Relaxed structures from a DFT study of Ta(NtBu)(NEt2)3 adsorbed on TiN(111), with a full layer of O in the places of the next N, and H on one O in three

They can include metastable forms and reference structures, such as a clean host or a free molecule. Learned potentials proposed many of the starting structures, and made any amorphous part.

A slab (C16H46N67O42TaTi84), relaxed in vdW-DF2 with the first 84 atoms held:
256
Lattice="14.0279 0 0 -7.014 12.1485 0 0 0 34.8432" pbc="T T F"
O 4.676 0 5.124
O 1.669 0.579 5.124
O 12.692 1.157 5.124
O 9.686 1.736 5.124
O 6.68 2.314 5.124
O 3.674 2.892 5.124
O 0.668 3.471 5.124
O -2.338 4.049 5.124
O 8.684 4.628 5.124
O 5.678 5.206 5.124
O 2.672 5.785 5.124
O -0.334 6.364 5.124
O -3.34 6.942 5.124
O 7.682 7.52 5.124
O 4.676 8.099 5.124
O 1.67 8.677 5.124
O -1.336 9.256 5.124
O -4.342 9.835 5.124
O 6.68 10.413 5.124
O 3.674 10.992 5.124
O 0.668 11.57 5.124
Ti 9.352 0 6.098
Ti 6.346 0.579 6.098
Ti 3.34 1.157 6.098
Ti 0.334 1.736 6.098
Ti 11.356 2.314 6.098
Ti 8.35 2.892 6.098
Ti 5.344 3.471 6.098
Ti 2.338 4.049 6.098
Ti -0.668 4.628 6.098
Ti 10.354 5.206 6.098
Ti 7.348 5.785 6.098
Ti 4.342 6.364 6.098
Ti 1.336 6.942 6.098
Ti -1.67 7.52 6.098
Ti -4.676 8.099 6.098
Ti 6.346 8.677 6.098
Ti 3.34 9.256 6.098
Ti 0.334 9.835 6.098
Ti -2.672 10.413 6.098
Ti -5.678 10.992 6.098
Ti 5.344 11.57 6.098
N 0 0 7.348
N 11.022 0.579 7.348
N 8.016 1.157 7.348
N 5.01 1.736 7.348
N 2.005 2.314 7.348
N -1.002 2.892 7.348
N 10.02 3.471 7.348
N 7.014 4.049 7.348
N 4.008 4.628 7.348
N 1.002 5.206 7.348
N -2.004 5.785 7.348
N 9.018 6.364 7.348
N 6.013 6.942 7.348
N 3.006 7.52 7.348
N 0 8.099 7.348
N -3.006 8.677 7.348
N 8.016 9.256 7.348
N 5.01 9.835 7.348
N 2.005 10.413 7.348
N -1.002 10.992 7.348
N -4.008 11.57 7.348
Ti 4.676 0 8.597
Ti 1.669 0.579 8.597
Ti 12.692 1.157 8.597
Ti 9.686 1.736 8.597
Ti 6.68 2.314 8.597
Ti 3.674 2.892 8.597
Ti 0.668 3.471 8.597
Ti -2.338 4.049 8.597
Ti 8.684 4.628 8.597
Ti 5.678 5.206 8.597
Ti 2.672 5.785 8.597
Ti -0.334 6.364 8.597
Ti -3.34 6.942 8.597
Ti 7.682 7.52 8.597
Ti 4.676 8.099 8.597
Ti 1.67 8.677 8.597
Ti -1.336 9.256 8.597
Ti -4.342 9.835 8.597
Ti 6.68 10.413 8.597
Ti 3.674 10.992 8.597
Ti 0.668 11.57 8.597
N 3.342 1.152 9.85
N 8.352 2.888 9.849
N 5.342 3.473 9.85
N -0.666 4.623 9.85
N 7.354 5.785 9.849
N 1.335 6.944 9.85
N -1.662 7.521 9.849
N -4.674 8.094 9.85
N 0.336 9.829 9.85
N -2.674 10.415 9.85
N 9.35 0.002 9.851
N 6.354 0.579 9.85
N 0.332 1.738 9.851
N 11.363 2.314 9.85
N 2.345 4.05 9.851
N 10.353 5.209 9.85
N 4.343 6.358 9.85
N 6.344 8.68 9.85
N 3.347 9.257 9.851
N -5.671 10.992 9.85
N 5.346 11.565 9.85
Ti 11.026 0.576 11.096
Ti 8.022 1.159 11.125
Ti 5.016 1.733 11.095
Ti 2.008 2.313 11.095
Ti -0.998 2.892 11.128
Ti 10.026 3.468 11.095
Ti 7.018 4.047 11.095
Ti 4.014 4.625 11.126
Ti 1.009 5.204 11.097
Ti -2 5.785 11.097
Ti 9.018 6.362 11.123
Ti 6.018 6.94 11.095
Ti 3.01 7.517 11.095
Ti 0.006 8.098 11.127
Ti -2.999 8.672 11.095
Ti 8.02 9.255 11.095
Ti 5.015 9.834 11.128
Ti 2.008 10.41 11.097
Ti -0.995 10.991 11.095
Ti -4.004 11.569 11.126
Ti -7.009 12.146 11.096
N 1.681 0.569 12.365
N 12.697 1.165 12.366
N 9.678 1.729 12.365
N 6.692 2.304 12.364
N 3.679 2.902 12.366
N 0.662 3.465 12.364
N -2.326 4.04 12.363
N 8.689 4.636 12.362
N 5.669 5.201 12.364
N 2.681 5.778 12.366
N -0.33 6.372 12.364
N -3.342 6.937 12.363
N 7.694 7.511 12.363
N 4.682 8.107 12.364
N 1.663 8.673 12.363
N -1.324 9.247 12.362
N -4.337 9.843 12.361
N 6.674 10.407 12.367
N 3.686 10.983 12.365
N 0.673 11.574 12.366
N -2.344 12.145 12.361
Ti 6.26 0.544 13.58
Ti 3.361 1.247 13.58
Ti 0.408 1.674 13.579
Ti 11.268 2.281 13.581
Ti 8.369 2.982 13.58
Ti 5.417 3.409 13.577
Ti 2.248 4.021 13.585
Ti -0.648 4.715 13.578
Ti 10.428 5.15 13.568
Ti 7.26 5.752 13.579
Ti 4.36 6.455 13.579
Ti 1.388 6.894 13.581
Ti -1.735 7.497 13.596
Ti -4.653 8.185 13.57
Ti 6.422 8.614 13.579
Ti 3.253 9.225 13.578
Ti 0.347 9.9 13.592
Ti -2.6 10.353 13.571
Ti -5.765 10.958 13.586
Ti 5.364 11.66 13.583
Ti 2.409 12.083 13.579
O 11.026 0.576 14.607
O 5.017 1.731 14.606
O 2.01 2.313 14.607
O 10.026 3.47 14.602
O 7.02 4.047 14.607
O 1.005 5.201 14.604
O -2.001 5.784 14.611
O 6.018 6.938 14.607
O 3.016 7.521 14.599
O -2.996 8.679 14.593
O 8.028 9.251 14.61
O 2.011 10.41 14.604
O -1.002 10.99 14.6
O -7.007 12.145 14.608
O 8.019 1.151 14.724
O -0.998 2.89 14.725
O 4.011 4.627 14.724
O 9.02 6.355 14.717
O 0 8.092 14.747
O 5.014 9.83 14.723
O -4.001 11.569 14.714
H 8.014 1.145 15.695
H -0.983 2.885 15.696
H 4.021 4.62 15.695
H 8.995 6.34 15.687
H 5.014 9.826 15.693
H -3.982 11.57 15.685
H 0.005 8.062 15.755
H 2.042 7.005 16.673
H -4.158 8.799 16.796
H 10.577 3.801 16.905
H 1.862 9.316 16.883
H -0.386 10.508 16.874
H -1.857 5.647 17.048
H -3.437 7.242 17.065
H 0.807 5.913 17.265
C 1.382 6.805 17.523
H -2.76 11.248 17.489
H -1.057 4.202 17.605
H 8.157 7.143 17.574
C -3.9 8.089 17.585
H -4.506 10.874 17.564
N 0.426 7.962 17.656
C 1.181 9.253 17.741
C 0.272 10.491 17.743
H 0.893 11.393 17.72
C 10.816 4.189 17.897
C -1.853 4.918 17.869
H 10.018 4.871 18.203
C -3.611 11.088 18.158
C 8.838 7.615 18.292
N -2.88 8.675 18.493
H 10.825 3.35 18.597
H 2.88 5.624 18.557
H 1.803 9.271 18.647
H -0.338 10.54 18.649
H 8.294 8.452 18.736
H -3.798 12.013 18.709
C 2.263 6.506 18.758
H 2.937 7.334 18.988
Ta -1.203 7.61 18.973
N -1.491 5.62 19.13
H 9.065 6.896 19.083
C -3.309 9.936 19.146
H -0.477 2.957 19.451
H 1.66 6.303 19.646
H -4.195 9.767 19.774
H -2.508 10.249 19.816
H 0.683 4.143 20.07
C -0.291 3.681 20.248
C -1.398 4.752 20.331
H -2.362 4.261 20.514
N -0.719 8.167 20.619
H 1.261 9.989 21.028
H -0.243 3.128 21.189
H -1.208 5.405 21.181
H -0.307 10.785 21.247
C 0.398 10.08 21.693
H 1.617 7.593 21.873
C -0.273 8.694 21.898
H -2.231 9.529 22.403
C 0.752 7.712 22.529
H 0.737 10.491 22.648
H 0.296 6.73 22.679
C -1.501 8.842 22.838
H -1.987 7.874 22.979
H 1.099 8.083 23.498
H -1.199 9.228 23.816

The free adsorbate (C16H39N4Ta), relaxed in rev-vdW-DF2:
60
C16H39N4Ta
Ta 0.019 -0.062 -0.131
C -0.067 2.764 2.721
C 0.697 1.429 2.648
C 2.213 1.696 2.691
C 0.297 0.546 3.844
N 0.368 0.751 1.423
H 0.202 3.409 1.872
H 0.17 3.301 3.653
H -1.152 2.586 2.689
H 2.499 2.197 3.629
H 2.513 2.336 1.849
H 2.765 0.748 2.616
H 0.856 -0.401 3.824
H -0.777 0.313 3.801
H 0.51 1.054 4.797
C 1.453 -3.832 1.113
C 0.387 -2.77 1.391
N -0.048 -2.038 0.201
C -0.749 -2.841 -0.803
C -2.071 -3.444 -0.323
H 2.333 -3.38 0.633
H 1.081 -4.634 0.458
H 1.775 -4.299 2.055
H 0.788 -2.031 2.098
H -0.477 -3.246 1.896
H -0.09 -3.642 -1.192
H -0.963 -2.196 -1.676
H -1.916 -4.182 0.477
H -2.581 -3.957 -1.152
H -2.732 -2.653 0.061
C -3.306 -0.251 -2.572
C -2.029 0.517 -2.223
N -1.752 0.619 -0.787
C -2.732 1.386 -0.018
C -2.742 2.883 -0.337
H -3.402 -0.352 -3.663
H -4.205 0.268 -2.209
H -3.294 -1.257 -2.127
H -2.066 1.522 -2.688
H -1.168 0.015 -2.704
H -3.748 0.972 -0.167
H -2.497 1.245 1.047
H -3.029 3.081 -1.379
H -3.463 3.406 0.31
H -1.745 3.316 -0.166
C 1.604 2.849 -1.208
C 2.347 1.547 -1.487
N 1.458 0.384 -1.471
C 1.823 -0.642 -2.448
C 3.128 -1.371 -2.124
H 0.826 3.02 -1.968
H 2.299 3.703 -1.219
H 1.118 2.814 -0.223
H 3.173 1.431 -0.758
H 2.82 1.613 -2.486
H 1.01 -1.388 -2.515
H 1.895 -0.181 -3.456
H 3.977 -0.673 -2.099
H 3.053 -1.855 -1.139
H 3.347 -2.143 -2.878

A slab (C16H46N67O42TaTi84), relaxed in rev-vdW-DF2 with the first 84 atoms held:
256
Lattice="13.7076 0 0 -6.8538 11.8711 0 0 0 34.0476" pbc="T T F"
O 4.569 0 5.007
O 1.631 0.566 5.007
O 12.402 1.131 5.007
O 9.465 1.696 5.007
O 6.527 2.261 5.007
O 3.59 2.826 5.007
O 0.653 3.392 5.007
O -2.284 3.956 5.007
O 8.486 4.522 5.007
O 5.549 5.087 5.007
O 2.611 5.653 5.007
O -0.327 6.219 5.007
O -3.264 6.784 5.007
O 7.506 7.348 5.007
O 4.569 7.914 5.007
O 1.632 8.479 5.007
O -1.306 9.045 5.007
O -4.243 9.61 5.007
O 6.527 10.175 5.007
O 3.59 10.741 5.007
O 0.653 11.306 5.007
Ti 9.139 0 5.958
Ti 6.201 0.566 5.958
Ti 3.264 1.131 5.958
Ti 0.327 1.696 5.958
Ti 11.097 2.261 5.958
Ti 8.159 2.826 5.958
Ti 5.222 3.392 5.958
Ti 2.284 3.956 5.958
Ti -0.653 4.522 5.958
Ti 10.117 5.087 5.958
Ti 7.18 5.653 5.958
Ti 4.243 6.219 5.958
Ti 1.306 6.784 5.958
Ti -1.632 7.348 5.958
Ti -4.569 7.914 5.958
Ti 6.201 8.479 5.958
Ti 3.264 9.045 5.958
Ti 0.327 9.61 5.958
Ti -2.611 10.175 5.958
Ti -5.549 10.741 5.958
Ti 5.222 11.306 5.958
N 0 0 7.18
N 10.77 0.566 7.18
N 7.833 1.131 7.18
N 4.896 1.696 7.18
N 1.959 2.261 7.18
N -0.979 2.826 7.18
N 9.791 3.392 7.18
N 6.854 3.956 7.18
N 3.917 4.522 7.18
N 0.979 5.087 7.18
N -1.959 5.653 7.18
N 8.812 6.219 7.18
N 5.875 6.784 7.18
N 2.937 7.348 7.18
N 0 7.914 7.18
N -2.937 8.479 7.18
N 7.833 9.045 7.18
N 4.896 9.61 7.18
N 1.959 10.175 7.18
N -0.979 10.741 7.18
N -3.917 11.306 7.18
Ti 4.569 0 8.401
Ti 1.631 0.566 8.401
Ti 12.402 1.131 8.401
Ti 9.465 1.696 8.401
Ti 6.527 2.261 8.401
Ti 3.59 2.826 8.401
Ti 0.653 3.392 8.401
Ti -2.284 3.956 8.401
Ti 8.486 4.522 8.401
Ti 5.549 5.087 8.401
Ti 2.611 5.653 8.401
Ti -0.327 6.219 8.401
Ti -3.264 6.784 8.401
Ti 7.506 7.348 8.401
Ti 4.569 7.914 8.401
Ti 1.632 8.479 8.401
Ti -1.306 9.045 8.401
Ti -4.243 9.61 8.401
Ti 6.527 10.175 8.401
Ti 3.59 10.741 8.401
Ti 0.653 11.306 8.401
N 9.137 0.001 9.627
N 6.208 0.566 9.626
N 3.266 1.126 9.625
N 0.326 1.698 9.626
N 11.104 2.262 9.627
N 8.161 2.823 9.626
N 5.22 3.394 9.626
N 2.292 3.957 9.627
N -0.649 4.522 9.624
N 10.118 5.086 9.625
N 7.187 5.653 9.627
N 4.245 6.215 9.627
N 1.304 6.786 9.627
N -1.628 7.349 9.626
N -4.567 7.908 9.627
N 6.201 8.48 9.624
N 3.269 9.044 9.624
N 0.328 9.605 9.626
N -2.611 10.176 9.626
N -5.542 10.74 9.627
N 5.223 11.303 9.623
Ti 0.004 0.002 10.844
Ti 10.776 0.569 10.847
Ti 4.9 1.693 10.848
Ti 1.964 2.258 10.85
Ti 5.885 6.778 10.848
Ti 2.936 7.348 10.849
Ti 7.842 9.038 10.846
Ti 1.958 10.169 10.847
Ti 7.84 1.128 10.87
Ti -0.971 2.833 10.86
Ti 9.795 3.388 10.852
Ti 6.856 3.956 10.853
Ti 3.923 4.524 10.871
Ti 0.987 5.086 10.851
Ti -1.955 5.65 10.85
Ti 8.822 6.212 10.863
Ti -0.001 7.912 10.863
Ti -2.933 8.477 10.852
Ti 4.9 9.608 10.866
Ti -0.973 10.739 10.85
Ti -3.913 11.304 10.87
N 1.646 0.555 12.08
N 12.407 1.126 12.082
N 9.456 1.69 12.081
N 6.541 2.252 12.082
N 3.596 2.837 12.084
N 0.643 3.385 12.08
N -2.27 3.944 12.08
N 8.491 4.536 12.084
N 5.541 5.082 12.084
N 2.623 5.643 12.082
N -0.318 6.231 12.082
N -3.276 6.778 12.083
N 7.51 7.347 12.087
N 4.574 7.921 12.073
N 1.638 8.478 12.087
N -1.289 9.033 12.082
N -4.236 9.618 12.082
N 6.522 10.172 12.071
N 3.6 10.734 12.073
N 0.659 11.315 12.081
N -2.295 11.864 12.081
Ti 6.124 0.536 13.257
Ti 3.282 1.211 13.268
Ti 0.387 1.636 13.254
Ti 11.028 2.226 13.255
Ti 8.183 2.907 13.265
Ti 5.29 3.337 13.265
Ti 2.205 3.929 13.267
Ti -0.633 4.602 13.263
Ti 10.185 5.031 13.262
Ti 7.103 5.631 13.267
Ti 4.26 6.296 13.258
Ti 1.377 6.737 13.261
Ti -1.709 7.319 13.264
Ti -4.56 7.994 13.266
Ti 6.213 8.474 13.294
Ti 3.256 9.041 13.303
Ti 0.356 9.682 13.257
Ti -2.545 10.116 13.263
Ti -5.621 10.711 13.256
Ti 5.226 11.313 13.308
Ti 2.35 11.817 13.257
O 10.783 0.556 14.299
O 4.904 1.691 14.303
O 1.959 2.255 14.3
O 9.804 3.381 14.307
O 6.861 3.956 14.305
O 0.987 5.089 14.301
O -1.951 5.648 14.304
O 5.883 6.786 14.307
O 2.943 7.35 14.306
O -2.933 8.476 14.303
O 7.835 9.043 14.306
O 4.902 9.611 14.334
O 1.97 10.176 14.316
O -0.969 10.736 14.298
O -6.851 11.87 14.3
O 7.828 1.129 14.405
O -0.97 2.825 14.389
O 3.921 4.518 14.407
O 8.819 6.213 14.408
O 0.002 7.909 14.407
O -3.911 11.302 14.405
H 7.759 1.153 15.373
H -0.945 2.827 15.361
H 3.915 4.488 15.379
H 8.838 6.194 15.38
H -0.024 7.874 15.379
H -3.909 11.306 15.377
H 4.949 9.566 16.092
H 10.36 1.722 16.347
H 5.017 7.291 16.256
H -0.368 10.725 16.438
H 6.946 11.104 16.369
H 6.986 8.584 16.523
H 1.999 10.181 16.623
H 9.297 0.397 16.715
H 3.438 7.934 16.692
H -0.575 1.74 17.037
C 4.475 7.837 17.045
N 5.056 9.229 17.093
C 9.866 1.216 17.191
H 8.153 2.549 17.182
H -1.763 3.09 17.165
H 1.093 8.801 17.177
C 6.538 9.192 17.327
C 7.146 10.583 17.318
H -5.469 10.498 17.435
C 0.067 10.697 17.449
C 1.334 9.848 17.452
C -1.118 2.4 17.733
H 0.284 11.727 17.773
C 8.909 2.178 17.893
N 10.873 0.602 18.074
H -0.693 10.287 18.132
H 4.008 6.125 18.244
H 6.775 11.193 18.157
H -0.381 3.012 18.273
H 9.436 3.064 18.278
H 6.71 8.698 18.293
C 4.538 7.082 18.364
Ta 3.914 10.533 18.472
C 11.774 1.564 18.721
H 8.394 1.69 18.736
H 5.569 6.849 18.665
N 2.085 9.855 18.718
H 0.083 7.855 19.005
H 4.055 7.633 19.186
H 12.457 0.997 19.368
H 11.199 2.238 19.387
H 1.659 7.269 19.589
C 0.837 7.968 19.797
C 1.352 9.404 19.9
N 4.704 10.325 20.048
H 0.502 10.085 20.096
H 7.264 9.625 20.534
H 0.364 7.673 20.745
H 7.097 11.389 20.729
H 2.035 9.495 20.757
C 6.857 10.416 21.181
H 5.417 8.071 21.347
C 5.335 10.251 21.341
H 11.843 0.488 21.785
C 5.03 8.884 21.978
H 3.944 8.746 22.091
H 7.357 10.355 22.16
C 4.779 11.377 22.231
H 3.689 11.275 22.338
H 5.496 8.806 22.972
H 5.235 11.342 23.233

A slab (C16H46N67O42TaTi84), relaxed in vdW-DF2 with the first 84 atoms held:
256
Lattice="14.0279 0 0 -7.014 12.1485 0 0 0 34.8432" pbc="T T F"
O 4.676 0 5.124
O 1.669 0.579 5.124
O 12.692 1.157 5.124
O 9.686 1.736 5.124
O 6.68 2.314 5.124
O 3.674 2.892 5.124
O 0.668 3.471 5.124
O -2.338 4.049 5.124
O 8.684 4.628 5.124
O 5.678 5.206 5.124
O 2.672 5.785 5.124
O -0.334 6.364 5.124
O -3.34 6.942 5.124
O 7.682 7.52 5.124
O 4.676 8.099 5.124
O 1.67 8.677 5.124
O -1.336 9.256 5.124
O -4.342 9.835 5.124
O 6.68 10.413 5.124
O 3.674 10.992 5.124
O 0.668 11.57 5.124
Ti 9.352 0 6.098
Ti 6.346 0.579 6.098
Ti 3.34 1.157 6.098
Ti 0.334 1.736 6.098
Ti 11.356 2.314 6.098
Ti 8.35 2.892 6.098
Ti 5.344 3.471 6.098
Ti 2.338 4.049 6.098
Ti -0.668 4.628 6.098
Ti 10.354 5.206 6.098
Ti 7.348 5.785 6.098
Ti 4.342 6.364 6.098
Ti 1.336 6.942 6.098
Ti -1.67 7.52 6.098
Ti -4.676 8.099 6.098
Ti 6.346 8.677 6.098
Ti 3.34 9.256 6.098
Ti 0.334 9.835 6.098
Ti -2.672 10.413 6.098
Ti -5.678 10.992 6.098
Ti 5.344 11.57 6.098
N 0 0 7.348
N 11.022 0.579 7.348
N 8.016 1.157 7.348
N 5.01 1.736 7.348
N 2.005 2.314 7.348
N -1.002 2.892 7.348
N 10.02 3.471 7.348
N 7.014 4.049 7.348
N 4.008 4.628 7.348
N 1.002 5.206 7.348
N -2.004 5.785 7.348
N 9.018 6.364 7.348
N 6.013 6.942 7.348
N 3.006 7.52 7.348
N 0 8.099 7.348
N -3.006 8.677 7.348
N 8.016 9.256 7.348
N 5.01 9.835 7.348
N 2.005 10.413 7.348
N -1.002 10.992 7.348
N -4.008 11.57 7.348
Ti 4.676 0 8.597
Ti 1.669 0.579 8.597
Ti 12.692 1.157 8.597
Ti 9.686 1.736 8.597
Ti 6.68 2.314 8.597
Ti 3.674 2.892 8.597
Ti 0.668 3.471 8.597
Ti -2.338 4.049 8.597
Ti 8.684 4.628 8.597
Ti 5.678 5.206 8.597
Ti 2.672 5.785 8.597
Ti -0.334 6.364 8.597
Ti -3.34 6.942 8.597
Ti 7.682 7.52 8.597
Ti 4.676 8.099 8.597
Ti 1.67 8.677 8.597
Ti -1.336 9.256 8.597
Ti -4.342 9.835 8.597
Ti 6.68 10.413 8.597
Ti 3.674 10.992 8.597
Ti 0.668 11.57 8.597
N 3.342 1.151 9.849
N -0.663 4.628 9.848
N 10.354 5.205 9.849
N -1.668 7.521 9.85
N 6.346 8.679 9.848
N 3.346 9.256 9.847
N 5.345 11.566 9.846
N 9.351 0.002 9.851
N 6.353 0.58 9.85
N 0.332 1.738 9.851
N 11.365 2.315 9.851
N 8.351 2.888 9.851
N 5.342 3.474 9.851
N 2.345 4.05 9.851
N 7.355 5.785 9.852
N 4.344 6.359 9.852
N 1.334 6.946 9.851
N 9.354 8.091 9.851
N 0.335 9.829 9.85
N -2.673 10.415 9.851
N -5.672 10.992 9.852
Ti 0.002 0.004 11.091
Ti 11.031 0.584 11.092
Ti 8.023 1.154 11.132
Ti 5.014 1.733 11.093
Ti 2.01 2.31 11.097
Ti -0.992 2.906 11.118
Ti 10.024 3.465 11.099
Ti 7.016 4.048 11.099
Ti 4.014 4.631 11.133
Ti 1.011 5.206 11.098
Ti -2.001 5.781 11.097
Ti 9.032 6.354 11.123
Ti 6.025 6.937 11.094
Ti 3.002 7.521 11.095
Ti -0.008 8.095 11.121
Ti -3.003 8.677 11.1
Ti 8.026 9.246 11.092
Ti 5.015 9.833 11.128
Ti 2.002 10.405 11.092
Ti -0.996 10.99 11.097
Ti -4.007 11.569 11.133
N 1.682 0.57 12.364
N 12.696 1.151 12.364
N 9.679 1.731 12.363
N 6.692 2.306 12.365
N 3.68 2.902 12.368
N 0.66 3.464 12.364
N -2.325 4.037 12.363
N 8.689 4.64 12.367
N 5.673 5.201 12.366
N 2.683 5.777 12.365
N -0.326 6.375 12.365
N -3.35 6.937 12.366
N 7.684 7.52 12.369
N 4.679 8.103 12.352
N 1.677 8.677 12.369
N -1.322 9.245 12.365
N -4.336 9.841 12.366
N 6.678 10.411 12.351
N 3.682 10.987 12.352
N 0.673 11.577 12.362
N -2.348 12.142 12.365
Ti 6.255 0.544 13.571
Ti 3.359 1.252 13.583
Ti 0.4 1.663 13.567
Ti 11.277 2.271 13.566
Ti 8.377 2.989 13.579
Ti 5.422 3.408 13.578
Ti 2.244 4.018 13.581
Ti -0.646 4.723 13.576
Ti 10.431 5.14 13.576
Ti 7.255 5.764 13.58
Ti 4.36 6.454 13.565
Ti 1.421 6.891 13.575
Ti -1.761 7.487 13.577
Ti -4.671 8.194 13.58
Ti 6.358 8.672 13.61
Ti 3.331 9.253 13.624
Ti 0.369 9.92 13.568
Ti -2.595 10.344 13.577
Ti -5.762 10.958 13.566
Ti 5.347 11.577 13.634
Ti 2.412 12.086 13.562
O 11.037 0.568 14.611
O 5.018 1.731 14.614
O 2.003 2.308 14.611
O 10.032 3.458 14.619
O 7.021 4.05 14.616
O 1.01 5.21 14.612
O -1.997 5.78 14.616
O 6.02 6.947 14.618
O 3.012 7.527 14.62
O -3.005 8.674 14.614
O 8.013 9.252 14.621
O 5.015 9.837 14.637
O 2.018 10.412 14.625
O -0.99 10.986 14.61
O 7.011 12.146 14.614
O 8.011 1.155 14.718
O -0.992 2.892 14.707
O 4.011 4.625 14.722
O 9.024 6.358 14.723
O 0.002 8.094 14.722
O -4.004 11.567 14.722
H 7.947 1.177 15.685
H -0.967 2.9 15.676
H 4.007 4.601 15.691
H 9.041 6.343 15.692
H -0.018 8.063 15.691
H -4 11.57 15.691
H 5.061 9.781 16.523
H 5.192 7.492 16.634
H 10.602 1.714 16.757
H 7.05 11.358 16.775
H 7.131 8.825 16.938
H -0.427 10.979 16.869
H 1.948 10.435 16.98
H 9.527 0.394 17.069
H 3.599 8.077 17.07
C 4.629 7.999 17.419
H -0.641 1.698 17.479
H 8.365 2.529 17.535
H 1.059 9.034 17.482
N 5.175 9.434 17.499
C 10.081 1.197 17.564
H 12.234 3.054 17.59
C 6.684 9.43 17.731
C 7.283 10.838 17.706
C 1.306 10.06 17.79
H -5.656 10.756 17.78
C 0.027 10.914 17.861
C -1.18 2.356 18.165
H 0.253 11.924 18.213
C 9.097 2.157 18.26
N 11.077 0.56 18.479
H -0.708 10.478 18.541
H 4.239 6.238 18.573
H 6.942 11.438 18.554
H -0.448 2.946 18.723
H 9.608 3.032 18.669
C 4.709 7.212 18.731
H 6.864 8.952 18.694
Ta 3.952 10.74 18.893
H 5.74 7.032 19.041
C 11.99 1.53 19.147
H 8.563 1.658 19.073
N 2.101 10.006 19.056
H 0.182 7.881 19.268
H 4.186 7.709 19.55
H 12.647 0.963 19.806
H 11.411 2.209 19.785
H 1.778 7.342 19.809
C 0.931 7.986 20.055
C 1.385 9.45 20.232
H 0.514 10.074 20.462
N 4.721 10.495 20.497
H 0.486 7.627 20.986
H 7.35 10.059 21.03
H 2.064 9.521 21.082
H 6.979 11.765 21.33
H 5.662 8.241 21.689
C 6.844 10.75 21.71
C 5.335 10.401 21.814
H 11.743 0.274 22.39
H 4.113 8.689 22.42
C 5.17 8.954 22.354
H 7.323 10.682 22.69
H 3.561 11.169 22.837
C 4.626 11.402 22.766
H 5.613 8.863 23.349
H 5.06 11.354 23.769
